Relaxed structures from a DFT study of perovskite SrTiO3 with 1 Ca for Ti and 1 O vacancy in 8 formula units; lowest arrangement found, stress-free

They can include metastable forms, forms that only their symmetry keeps from distorting, and reference structures, such as a clean host or a free molecule. Many lattices were held, and may come from another functional. Learned potentials proposed many of the starting structures, and made any amorphous part.

A crystal, started in the perovskite structure (1 Ca, 23 O, 8 Sr and 7 Ti atoms), loosely relaxed in PBEsol with the lattice free:
39
Lattice="7.9408 0.003 -0.0159 0.0029 7.7665 0.0068 -0.0159 0.0069 8.0037" pbc="T T T"
O 2.01 1.845 0.041
O 6.192 1.931 0.002
Sr 7.846 3.912 0.011
Sr 3.937 3.959 0.035
Sr 7.91 7.694 0.011
O 5.696 5.738 0.119
Sr 4.017 7.707 0.111
O 2.312 5.917 0.153
O 0.019 5.793 1.806
Ti 1.965 1.911 1.89
O 4.102 1.898 1.904
Ti 5.966 1.926 1.891
O 2.096 3.848 1.934
Ti 5.922 5.795 1.93
Ti 1.945 5.788 1.986
O 6.014 7.748 1.998
O 2.056 0.014 2.092
O 0.075 1.939 2.121
O 5.995 3.842 2.096
O 4.055 5.823 2.257
Sr 0.018 7.698 3.801
Sr 4.032 7.716 3.834
Sr 3.993 3.931 3.867
Sr 7.926 3.905 3.865
O 1.791 5.751 3.854
O 2.248 1.989 4.013
O 6.211 5.85 4.037
O 5.992 1.829 4.096
O 4.082 5.607 5.837
O 1.213 0.351 5.918
Ti 2.058 1.939 5.877
Ti 5.746 1.93 5.949
Ti 5.962 5.834 5.906
O 1.257 3.531 6.018
O 6.089 3.744 5.993
Ca 1.871 5.826 6.007
O 5.876 0.018 6.116
O 3.938 1.996 6.156
O 7.69 5.812 6.471

A crystal, started in the perovskite structure (1 Ca, 23 O, 8 Sr and 7 Ti atoms), relaxed in PBEsol with the lattice free:
39
Lattice="7.9019 -0.0268 0.0042 -0.0266 7.8209 0.0027 0.0042 0.0028 7.8751" pbc="T T T"
Sr 7.824 3.846 0.05
O 5.732 5.872 0.015
Sr 7.777 -0.003 0.121
Sr 3.94 3.892 0.111
O 2.312 5.831 0.148
Sr 4.009 7.753 0.179
O 1.952 0.06 1.74
O 0.004 5.779 1.747
O 3.977 1.906 1.927
O 5.899 3.87 1.899
O 5.983 -0.014 2.004
Ti 1.928 1.856 2.017
Ti 5.871 1.94 2.026
O 0.018 2.016 2.02
Ti 1.892 5.8 1.984
Ti 5.88 5.808 2.036
O 2.04 3.887 2.174
O 4.022 5.871 2.186
O 1.834 6.282 3.772
O 5.894 2.015 3.929
Sr 3.969 3.9 3.95
Sr 7.802 3.86 3.872
O 6.17 5.769 3.887
Sr 3.992 7.743 3.884
Sr 7.765 7.785 3.941
O 2.051 1.629 3.985
O 1.704 3.84 5.634
O 4.103 5.814 5.614
O 5.734 0.045 5.838
O 0.064 1.652 5.877
Ti 1.889 2.127 5.893
Ca 1.955 5.938 5.904
Ti 5.839 1.853 5.962
O 3.904 2.019 5.957
O 6.128 3.874 5.956
Ti 5.936 5.783 5.983
O 7.744 6.258 6.089
O 1.939 2.049 7.815
O 5.983 1.895 7.876

A crystal, started in the perovskite structure (1 Ca, 23 O, 8 Sr and 7 Ti atoms), relaxed in r2SCAN+rVV10 with the lattice free:
39
Lattice="7.9183 -0.0229 0.0027 -0.0228 7.8151 0.001 0.0026 0.001 7.8978" pbc="T T T"
Sr 7.855 3.869 0.039
O 5.758 5.869 0.012
Sr 7.802 -0.004 0.117
Sr 3.949 3.901 0.091
O 2.276 5.84 0.148
Sr 4.013 7.767 0.155
O 1.969 0.057 1.779
O 0.001 5.791 1.775
O 3.986 1.919 1.939
O 5.923 3.87 1.9
O 5.984 -0.01 2.006
Ti 1.932 1.859 2.018
O 0.019 2.001 2.018
Ti 5.885 1.951 2.029
Ti 1.9 5.802 1.988
Ti 5.89 5.812 2.034
O 2.031 3.88 2.157
O 4.027 5.855 2.171
O 1.842 6.236 3.788
O 5.911 2.012 3.933
Sr 7.838 3.876 3.894
O 6.154 5.768 3.895
Sr 4.004 7.752 3.889
Sr 7.785 7.78 3.933
O 2.042 1.644 3.998
Sr 3.976 3.908 3.961
O 1.749 3.835 5.692
O 4.108 5.833 5.662
O 5.776 0.044 5.851
O 0.063 1.666 5.895
Ti 1.906 2.116 5.91
Ca 1.963 5.955 5.923
Ti 5.869 1.854 5.977
O 3.91 1.972 5.966
O 6.11 3.869 5.968
Ti 5.944 5.787 5.995
O 7.76 6.211 6.096
O 1.949 1.999 7.836
O 5.986 1.895 7.891

A crystal, started in the perovskite structure (1 Ca, 23 O, 8 Sr and 7 Ti atoms), relaxed in LDA with the lattice free:
39
Lattice="7.8126 -0.0336 0.008 -0.0334 7.7434 0.0066 0.008 0.0067 7.7943" pbc="T T T"
O 5.909 1.863 0.016
Sr 7.75 3.814 0.049
O 5.658 5.811 0.028
Sr 7.698 -0.006 0.13
Sr 3.909 3.849 0.091
O 2.285 5.756 0.146
Sr 3.963 7.679 0.166
O 1.92 0.048 1.713
O -0.007 5.719 1.737
O 3.914 1.88 1.907
O 5.816 3.828 1.886
O 5.908 -0.022 1.995
Ti 1.928 1.843 1.982
Ti 5.826 1.92 1.994
O -0.001 1.996 2.012
Ti 1.885 5.747 1.972
Ti 5.815 5.751 2.009
O 2.004 3.84 2.169
O 3.956 5.808 2.178
O 1.802 6.234 3.744
Sr 7.722 3.82 3.827
O 5.812 1.995 3.904
Sr 3.931 3.855 3.908
O 6.098 5.702 3.867
Sr 3.945 7.673 3.852
Sr 7.679 7.707 3.899
O 2.02 1.598 3.952
O 1.688 3.805 5.567
O 4.049 5.743 5.56
O 5.663 0.032 5.785
O 0.042 1.643 5.821
Ti 1.882 2.102 5.826
Ca 1.932 5.883 5.846
Ti 5.808 1.834 5.89
O 3.848 1.987 5.919
O 6.059 3.828 5.914
Ti 5.87 5.73 5.911
O 7.661 6.209 6.044
O 1.892 2.039 7.749
